Relaxed crystal structures

ZnSnP14 (Pnma), relaxed in r2SCAN:
{"group": "Pnma", "cell": {"a": 12.929, "b": 9.81, "c": 10.718}, "sites": [["Zn", "4c", 0.1727, 0.25, -0.0063], ["Sn", "4c", 0.3252, 0.25, 0.5935], ["P", "4c", 0.0261, 0.25, 0.8453], ["P", "4c", 0.0953, 0.25, 0.3945], ["P", "4c", 0.3167, 0.25, 0.8467], ["P", "4c", 0.4517, 0.25, 0.2227], ["P", "8d", 0.0239, 0.5776, 0.852], ["P", "8d", 0.0876, 0.5773, 0.4099], ["P", "8d", 0.0572, 0.0826, 0.7134], ["P", "8d", 0.1434, 0.0523, 0.1241], ["P", "8d", 0.187, 0.0785, 0.3202]]}

CdPbP14 (Pnma), relaxed in r2SCAN:
{"group": "Pnma", "cell": {"a": 13.272, "b": 9.868, "c": 11.089}, "sites": [["Cd", "4c", 0.18, 0.25, -0.0045], ["Pb", "4c", 0.3266, 0.25, 0.5929], ["P", "4c", 0.0281, 0.25, 0.8377], ["P", "4c", 0.0891, 0.25, 0.3932], ["P", "4c", 0.3284, 0.25, 0.8454], ["P", "4c", 0.4506, 0.25, 0.2227], ["P", "8d", 0.0247, 0.5765, 0.8463], ["P", "8d", 0.0799, 0.5787, 0.4102], ["P", "8d", 0.06, 0.0826, 0.7119], ["P", "8d", 0.1381, 0.0485, 0.1359], ["P", "8d", 0.1783, 0.0767, 0.3252]]}

CdPbSb2P12 (Pnma), relaxed in r2SCAN:
{"group": "Pnma", "cell": {"a": 13.535, "b": 10.047, "c": 11.485}, "sites": [["Cd", "4c", 0.1841, 0.25, -0.035], ["Pb", "4c", 0.3299, 0.25, 0.5919], ["P", "4c", 0.0295, 0.25, 0.8299], ["P", "4c", 0.0768, 0.25, 0.4028], ["P", "4c", 0.3373, 0.25, 0.8379], ["P", "4c", 0.4424, 0.25, 0.2146], ["P", "8d", 0.0374, 0.58, 0.8368], ["P", "8d", 0.0753, 0.5812, 0.4093], ["P", "8d", 0.0622, 0.0828, 0.7088], ["Sb", "8d", 0.1455, 0.0519, 0.1306], ["P", "8d", 0.1722, 0.0827, 0.3463]]}

CdPbAs4P10 (Pnma), relaxed in r2SCAN:
{"group": "Pnma", "cell": {"a": 13.618, "b": 10.061, "c": 11.311}, "sites": [["Cd", "4c", 0.1836, 0.25, -0.001], ["Pb", "4c", 0.3275, 0.25, 0.5902], ["As", "4c", 0.0299, 0.25, 0.8419], ["P", "4c", 0.0836, 0.25, 0.3952], ["As", "4c", 0.3283, 0.25, 0.8441], ["P", "4c", 0.4505, 0.25, 0.2228], ["P", "8d", 0.0269, 0.5785, 0.8425], ["P", "8d", 0.0745, 0.5747, 0.4112], ["P", "8d", 0.0603, 0.0766, 0.7097], ["As", "8d", 0.1407, 0.0464, 0.137], ["P", "8d", 0.1728, 0.0793, 0.3356]]}

TlInAs4P10 (Pnma), relaxed in r2SCAN:
{"group": "Pnma", "cell": {"a": 13.453, "b": 10.091, "c": 11.257}, "sites": [["In", "4c", 0.1788, 0.25, -0.0061], ["Tl", "4c", 0.2984, 0.25, 0.5586], ["As", "4c", 0.0198, 0.25, 0.844], ["P", "4c", 0.0811, 0.25, 0.3918], ["As", "4c", 0.3269, 0.25, 0.836], ["P", "4c", 0.4455, 0.25, 0.2237], ["P", "8d", 0.0329, 0.5785, 0.8444], ["P", "8d", 0.0758, 0.5739, 0.4093], ["P", "8d", 0.0624, 0.0785, 0.7117], ["As", "8d", 0.1365, 0.0429, 0.1312], ["P", "8d", 0.1719, 0.0809, 0.3296]]}

LiZn5SiP9 (Pnma), relaxed in r2SCAN:
{"group": "Pnma", "cell": {"a": 18.975, "b": 11.376, "c": 5.429}, "sites": [["Li", "4c", 0.2029, 0.25, 0.5909], ["Zn", "4c", -0.0017, 0.25, 0.1319], ["Si", "4c", 0.2016, 0.25, 0.082], ["P", "4c", 0.1056, 0.25, 0.3388], ["P", "4c", 0.3078, 0.25, 0.2977], ["P", "4c", 0.406, 0.25, 0.0637], ["P", "8d", -0.0019, 0.5832, 0.119], ["P", "8d", 0.0981, 0.582, 0.3396], ["Zn", "8d", 0.1964, 0.5846, 0.0828], ["P", "8d", 0.296, 0.5869, 0.3521], ["Zn", "8d", 0.3994, 0.5819, 0.1102]]}

CdPbSb2As4P8 (Pnma), relaxed in r2SCAN:
{"group": "Pnma", "cell": {"a": 13.559, "b": 10.369, "c": 11.501}, "sites": [["Cd", "4c", 0.1834, 0.25, -0.0297], ["Pb", "4c", 0.3312, 0.25, 0.6032], ["P", "4c", 0.0322, 0.25, 0.8264], ["P", "4c", 0.0721, 0.25, 0.4068], ["P", "4c", 0.3402, 0.25, 0.8462], ["P", "4c", 0.4409, 0.25, 0.21], ["As", "8d", 0.0411, 0.5776, 0.8424], ["P", "8d", 0.0711, 0.5863, 0.4138], ["P", "8d", 0.064, 0.0889, 0.7048], ["Sb", "8d", 0.1493, 0.0485, 0.1286], ["As", "8d", 0.1778, 0.0809, 0.3524]]}

AgSb3P12 (Pnma), relaxed in r2SCAN:
{"group": "Pnma", "cell": {"a": 13.547, "b": 9.93, "c": 11.548}, "sites": [["Ag", "4c", 0.1766, 0.25, -0.0422], ["Sb", "4c", 0.3443, 0.25, 0.6211], ["P", "4c", 0.0305, 0.25, 0.828], ["P", "4c", 0.0807, 0.25, 0.4027], ["P", "4c", 0.3305, 0.25, 0.8445], ["P", "4c", 0.4464, 0.25, 0.2153], ["P", "8d", 0.0322, 0.5801, 0.8371], ["P", "8d", 0.0795, 0.5801, 0.4086], ["P", "8d", 0.057, 0.0809, 0.7076], ["Sb", "8d", 0.1514, 0.0587, 0.1293], ["P", "8d", 0.1771, 0.0832, 0.346]]}

ZnSnAs2P12 (Pnma), relaxed in r2SCAN:
{"group": "Pnma", "cell": {"a": 12.989, "b": 9.867, "c": 10.854}, "sites": [["Zn", "4c", 0.1745, 0.25, -0.0164], ["Sn", "4c", 0.3262, 0.25, 0.595], ["P", "4c", 0.0274, 0.25, 0.842], ["P", "4c", 0.0908, 0.25, 0.3967], ["P", "4c", 0.3203, 0.25, 0.8451], ["P", "4c", 0.4488, 0.25, 0.2215], ["P", "8d", 0.0287, 0.5782, 0.8493], ["P", "8d", 0.0851, 0.578, 0.4102], ["P", "8d", 0.0589, 0.0824, 0.7124], ["As", "8d", 0.1466, 0.0505, 0.121], ["P", "8d", 0.1849, 0.0799, 0.3281]]}

ZnSnAs2P12 (Pnma), relaxed in PBEsol:
{"group": "Pnma", "cell": {"a": 12.462, "b": 9.861, "c": 10.292}, "sites": [["Zn", "4c", 0.1804, 0.25, -0.002], ["Sn", "4c", 0.326, 0.25, 0.5968], ["P", "4c", 0.0371, 0.25, 0.8412], ["P", "4c", 0.0745, 0.25, 0.4144], ["P", "4c", 0.3312, 0.25, 0.8591], ["P", "4c", 0.431, 0.25, 0.2162], ["P", "8d", 0.0407, 0.5781, 0.8505], ["P", "8d", 0.0668, 0.5799, 0.4278], ["P", "8d", 0.0779, 0.0827, 0.7067], ["As", "8d", 0.1438, 0.0467, 0.1296], ["P", "8d", 0.1765, 0.0791, 0.3503]]}
